Relaxed structures: In0.5625Al0.4375As/In0.3125Ga0.6875Sb on AlAs0.25Sb0.75(001)

Each layer is strained to the substrate's lattice, and an alloy is one quasirandom cell.

Bulk In0.5625Al0.4375As, strained in its (001) plane (7 Al, 16 As and 9 In atoms), relaxed in r2SCAN+rVV10:
32
Lattice="8.5419 0 0 0 8.5419 0 0 0 11.4735" pbc="T T T"
Al 4.306 4.303 0.764
In 8.506 4.304 0.771
In 4.307 8.504 0.774
In 8.503 8.5 0.779
As 2.235 4.385 2.126
As 6.306 4.272 2.243
As 2.136 8.435 2.27
As 6.403 0 2.385
In 2.151 2.188 3.612
Al 6.389 2.185 3.622
Al 2.152 6.358 3.601
Al 6.389 6.359 3.612
As -0.001 6.292 4.903
As 4.27 6.305 4.932
As 4.381 2.233 5.047
As 8.432 2.242 5.017
Al 4.302 4.305 6.396
Al 8.51 4.303 6.39
In 4.305 8.505 6.403
In 8.502 8.504 6.398
As 2.136 4.273 7.658
As 6.406 4.387 7.772
As 2.142 0.004 7.861
As 6.394 8.439 7.977
In 2.158 2.197 9.295
In 6.387 2.195 9.298
In 2.157 6.35 9.292
Al 6.391 6.357 9.294
As 8.435 6.393 10.668
As 0.003 2.139 10.786
As 4.385 6.293 10.756
As 4.272 2.242 10.873

A superlattice of the two layers (11 Al, 24 As, 15 Ga, 22 In and 24 Sb atoms), relaxed in r2SCAN:
96
Lattice="8.5419 0 0 0 8.5419 0 0 0 36.523" pbc="T T T"
Al 4.272 4.306 0.796
In 8.53 4.306 0.765
In 4.279 8.502 0.815
In 8.532 8.494 0.782
As 6.313 4.273 2.225
As 2.222 4.388 2.175
As 2.126 8.433 2.326
As 6.413 -0.001 2.376
In 2.145 2.187 3.647
Al 6.392 2.184 3.619
Al 2.147 6.359 3.64
Al 6.392 6.359 3.61
As 4.28 6.303 4.94
As 8.53 6.289 4.918
As 8.421 2.243 5.03
As 4.39 2.233 5.052
Al 4.307 4.303 6.402
Al 8.504 4.302 6.397
In 4.31 8.505 6.408
In 8.496 8.503 6.404
As 2.134 4.274 7.655
As 6.407 4.387 7.776
As 2.14 0.006 7.861
As 6.394 8.44 7.985
In 2.154 2.201 9.296
In 6.391 2.199 9.296
In 2.153 6.35 9.291
Al 6.394 6.355 9.291
As 4.387 6.283 10.74
As 8.431 6.389 10.671
As 8.541 2.141 10.792
As 4.275 2.251 10.86
Al 4.311 4.304 12.231
In 4.311 8.503 12.204
In 8.497 4.305 12.255
In 8.492 8.498 12.254
As 2.241 4.388 13.584
As 6.294 4.274 13.737
As 2.156 8.434 13.697
As 6.372 0.001 13.847
In 2.174 2.177 15.04
Al 2.173 6.372 15.034
Al 6.362 2.173 15.101
Al 6.365 6.374 15.092
As 0.023 6.381 16.29
As 8.455 2.152 16.406
As 4.243 6.315 16.436
As 4.353 2.237 16.548
In 0.02 4.305 17.911
Ga 4.261 4.313 17.926
In 0.022 8.5 17.864
In 4.254 8.514 17.923
Sb 6.327 4.37 19.53
Sb 2.221 4.27 19.613
Sb 6.427 8.439 19.604
Sb 2.121 0.009 19.691
Ga 2.152 2.158 21.209
In 6.404 2.154 21.176
Ga 2.147 6.39 21.19
Ga 6.396 6.384 21.181
Sb 4.287 6.405 22.736
Sb 8.527 6.389 22.722
Sb 0.082 2.145 22.83
Sb 4.201 2.133 22.843
Ga 4.278 4.303 24.315
Ga 8.535 4.302 24.32
Ga 4.277 8.506 24.317
Ga 8.535 8.504 24.32
Sb 2.137 4.359 25.815
Sb 2.148 8.444 25.834
Sb 6.39 0 25.898
Sb 6.404 4.272 25.879
Ga 2.158 6.389 27.438
Ga 6.388 6.394 27.447
In 2.155 2.142 27.46
Ga 6.381 2.15 27.455
Sb 0.018 6.411 28.935
Sb 4.256 6.331 29.015
Sb 8.448 2.122 29.053
Sb 4.357 2.228 29.133
In 0.016 4.308 30.729
Ga 4.266 4.319 30.72
In 4.261 8.512 30.727
In 0.017 8.496 30.762
Sb 6.318 4.375 32.34
Sb 2.231 4.272 32.412
Sb 2.163 0.007 32.532
Sb 6.389 8.44 32.461
Ga 2.187 2.171 34.032
In 6.371 2.171 34.019
Ga 2.179 6.377 34.016
Ga 6.363 6.371 34.019
Sb 8.532 6.391 35.478
Sb 0.094 2.136 35.596
Sb 4.281 6.321 35.611
Sb 4.19 2.217 35.725
